Relaxed structures from a DFT study of one S atom on free-standing graphene with a six-atom hole (one ring) whose 6 rim atoms are replaced by O

They can include metastable forms, forms that only their symmetry keeps from distorting, and reference structures, such as a clean host or a free molecule. Many lattices were held, and may come from another functional. Learned potentials proposed many of the starting structures, and made any amorphous part.

A sheet (60 C, 6 O and 1 S atoms), relaxed in r2SCAN+rVV10:
67
Lattice="14.7365 0 0 -7.3683 12.7622 0 0 0 14" pbc="T T F"
O 12.276 1.437 5.92
O 4.907 11.326 5.921
C 3.648 0.706 6.018
C 6.129 0.708 6.037
O 2.448 1.41 6.012
C 4.892 1.402 6.026
O -0.005 2.829 6.008
C 2.43 2.804 6.022
C 4.899 2.832 6.03
C 7.369 2.834 6.046
C 12.303 2.817 6.04
C -1.213 3.518 6.034
C 1.211 3.508 6.022
C 3.659 3.532 6.03
C 6.124 3.541 6.036
C -1.232 4.94 6.043
C 1.227 4.936 6.035
C 3.675 4.952 6.042
C 6.132 4.967 6.038
C 8.597 4.972 6.046
C -0.001 5.659 6.038
C 2.449 5.659 6.046
C 4.911 5.67 6.044
C 7.365 5.689 6.039
C -2.457 7.093 6.044
C -0.003 7.074 6.039
C 7.368 7.104 6.038
C 9.817 7.104 6.046
C -3.694 7.811 6.042
C -1.237 7.796 6.038
C 1.229 7.791 6.045
C 6.136 7.823 6.042
C 8.595 7.828 6.035
C -3.71 9.231 6.031
C -1.244 9.222 6.036
C 1.23 9.217 6.049
C 6.155 9.246 6.033
C 8.579 9.255 6.021
C -2.469 9.931 6.03
C 0.001 9.93 6.045
C 4.934 9.946 6.039
O 7.364 9.934 6.007
C -4.938 9.96 6.021
O -4.92 11.353 6.012
C -2.476 11.362 6.026
C -3.72 12.058 6.018
C -1.239 12.056 6.037
C 8.617 0.719 6.111
C 7.373 1.421 6.056
C 9.83 2.835 6.083
C 8.599 3.546 6.05
C 11.077 3.542 6.081
C 11.058 4.957 6.073
C -2.454 5.663 6.054
C 9.819 5.675 6.06
C 2.45 7.088 6.059
C 4.914 7.1 6.053
C 3.69 7.806 6.072
C 3.709 9.221 6.08
C 2.462 9.928 6.082
C 0.005 11.342 6.055
C 1.249 12.044 6.111
C 9.826 1.432 6.154
C 2.458 11.331 6.153
C 11.129 0.755 6.389
C 3.76 12.008 6.388
S 11.291 0.001 8.079

A sheet (60 C, 6 O and 1 S atoms, net moment 2 μB), relaxed in r2SCAN+rVV10:
67
Lattice="14.7365 0 0 -7.3683 12.7622 0 0 0 14" pbc="T T F"
C 3.644 0.702 5.949
C 11.09 0.704 5.941
O 2.442 1.411 5.949
C 9.846 1.403 5.948
O 12.288 1.411 5.919
O 0 2.824 5.928
C 2.43 2.805 5.95
C 9.835 2.829 5.948
C 12.304 2.804 5.941
C -1.214 3.508 5.944
C 1.212 3.509 5.945
C 11.076 3.532 5.948
C -3.71 9.229 5.95
C 6.154 9.253 5.945
C 8.58 9.254 5.943
O 7.366 9.938 5.927
C -4.937 9.958 5.941
O -4.922 11.35 5.919
C -2.48 11.359 5.949
C -3.724 12.057 5.941
C 3.722 12.059 5.95
C 6.126 0.707 5.956
C 8.609 0.707 5.954
C 4.888 1.402 5.955
C 7.367 1.421 5.955
C 4.899 2.829 5.957
C 7.367 2.829 5.955
C 3.658 3.532 5.956
C 6.127 3.538 5.957
C 8.608 3.538 5.953
C -1.231 4.935 5.952
C 1.229 4.936 5.952
C 3.675 4.952 5.957
C 6.133 4.966 5.957
C 8.601 4.966 5.954
C 11.06 4.952 5.954
C -2.452 5.659 5.955
C -0.001 5.659 5.954
C 2.45 5.659 5.957
C 4.913 5.67 5.958
C 7.367 5.686 5.955
C 9.821 5.67 5.955
C -2.455 7.091 5.957
C -0.001 7.075 5.957
C 2.453 7.091 5.959
C 4.916 7.102 5.957
C 7.367 7.103 5.951
C 9.818 7.102 5.955
C -3.693 7.81 5.955
C -1.235 7.795 5.957
C 1.233 7.795 5.959
C 3.691 7.81 5.958
C 6.137 7.826 5.951
C 8.597 7.827 5.951
C -1.242 9.224 5.956
C 1.239 9.224 5.96
C 3.708 9.229 5.957
C -2.469 9.932 5.95
C -0.001 9.933 5.958
C 2.467 9.933 5.959
C 4.936 9.956 5.951
C -0.001 11.341 5.957
C 2.478 11.359 5.956
O 4.924 11.351 5.951
C -1.242 12.055 5.955
C 1.241 12.054 5.956
S -0.02 0.041 8.081

A sheet (60 C, 6 O and 1 S atoms), relaxed in r2SCAN+rVV10:
67
Lattice="14.7365 0 0 -7.3683 12.7622 0 0 0 14" pbc="T T F"
C 4.892 1.411 5.939
C 7.367 1.422 5.942
C 9.847 1.403 5.947
C 4.9 2.835 5.932
C 7.366 2.83 5.93
C 9.835 2.83 5.94
C 3.659 3.537 5.948
C 6.127 3.541 5.929
C 8.608 3.538 5.931
C 11.076 3.533 5.948
C 6.132 4.968 5.933
C 8.6 4.967 5.93
C 4.912 5.672 5.945
C 7.365 5.685 5.929
C 9.821 5.671 5.942
C 7.363 7.101 5.932
C 6.134 7.825 5.948
C 8.592 7.82 5.938
C 3.644 0.721 5.971
C 6.126 0.709 5.953
C 8.609 0.708 5.951
C 11.091 0.705 5.955
O 2.454 1.417 5.964
O 12.289 1.413 5.95
O -0.001 2.826 5.965
C 2.433 2.811 5.961
C 12.303 2.805 5.955
C -1.213 3.509 5.963
C 1.211 3.51 5.966
C -1.231 4.936 5.971
C 1.228 4.937 5.971
C 3.674 4.956 5.954
C 11.059 4.952 5.952
C -2.453 5.66 5.967
C -0.002 5.66 5.979
C 2.449 5.661 5.968
C -2.455 7.091 5.984
C -0.002 7.077 5.993
C 2.451 7.093 5.977
C 4.914 7.102 5.953
C 9.817 7.102 5.952
C -3.693 7.808 5.982
C -1.236 7.797 6.005
C 1.232 7.797 5.991
C 3.69 7.81 5.968
C -3.709 9.228 6.028
C -1.244 9.226 6.024
C 1.238 9.225 5.993
C 3.707 9.23 5.971
C 6.15 9.25 5.96
C 8.566 9.246 5.971
C -4.946 9.92 6.043
C -2.471 9.935 6.048
C -0.003 9.934 6.005
C 2.465 9.934 5.979
O 7.367 9.928 5.963
C 4.934 9.958 5.965
C -0.001 11.343 5.984
O 4.921 11.35 5.964
C -2.478 11.36 6.028
C 2.478 11.361 5.97
C -3.696 12.086 6.043
C -1.241 12.056 5.982
C 1.24 12.056 5.967
C 3.722 12.058 5.963
O -4.925 11.351 6.274
S -5.427 11.641 8.071

A sheet (60 C, 6 O and 1 S atoms, net moment 2 μB), relaxed in r2SCAN+rVV10:
67
Lattice="14.7365 0 0 -7.3683 12.7622 0 0 0 14" pbc="T T F"
O -4.923 11.35 5.927
C 3.644 0.703 5.971
C 6.125 0.708 5.979
C 8.608 0.708 5.979
C 11.09 0.705 5.972
O 2.442 1.411 5.973
C 4.887 1.403 5.979
C 7.366 1.422 5.98
C 9.845 1.403 5.977
O 12.288 1.413 5.959
O -0.001 2.825 5.968
C 2.429 2.806 5.976
C 4.899 2.83 5.982
C 7.366 2.83 5.981
C 9.834 2.83 5.977
C 12.302 2.805 5.972
C -1.215 3.509 5.974
C 1.211 3.51 5.974
C 3.657 3.533 5.981
C 6.126 3.539 5.983
C 8.607 3.539 5.981
C 11.075 3.534 5.977
C -1.232 4.936 5.977
C 1.228 4.937 5.978
C 3.674 4.953 5.981
C 6.132 4.967 5.983
C 8.6 4.967 5.981
C 11.059 4.953 5.979
C -2.453 5.66 5.978
C -0.002 5.66 5.977
C 2.449 5.66 5.98
C 4.913 5.671 5.982
C 7.366 5.687 5.982
C 9.82 5.672 5.98
C -2.455 7.092 5.977
C -0.002 7.076 5.977
C 2.452 7.092 5.98
C 4.916 7.103 5.981
C 7.366 7.104 5.981
C 9.817 7.104 5.978
C -3.694 7.811 5.976
C -1.236 7.796 5.976
C 1.232 7.796 5.978
C 3.69 7.811 5.98
C 6.137 7.828 5.98
C 8.596 7.828 5.978
C -3.71 9.23 5.968
C -1.242 9.225 5.973
C 1.239 9.225 5.977
C 3.706 9.23 5.977
C 6.152 9.254 5.975
C 8.581 9.255 5.97
C -2.469 9.933 5.967
C -0.002 9.934 5.976
C 2.465 9.934 5.977
O 7.367 9.941 5.97
C -4.937 9.958 5.959
C 4.934 9.958 5.973
C -0.002 11.342 5.977
C -2.48 11.36 5.968
C 2.477 11.36 5.977
O 4.921 11.35 5.967
C -3.724 12.059 5.959
C -1.243 12.055 5.976
C 1.24 12.056 5.978
C 3.721 12.06 5.974
S -7.027 12.52 8.073
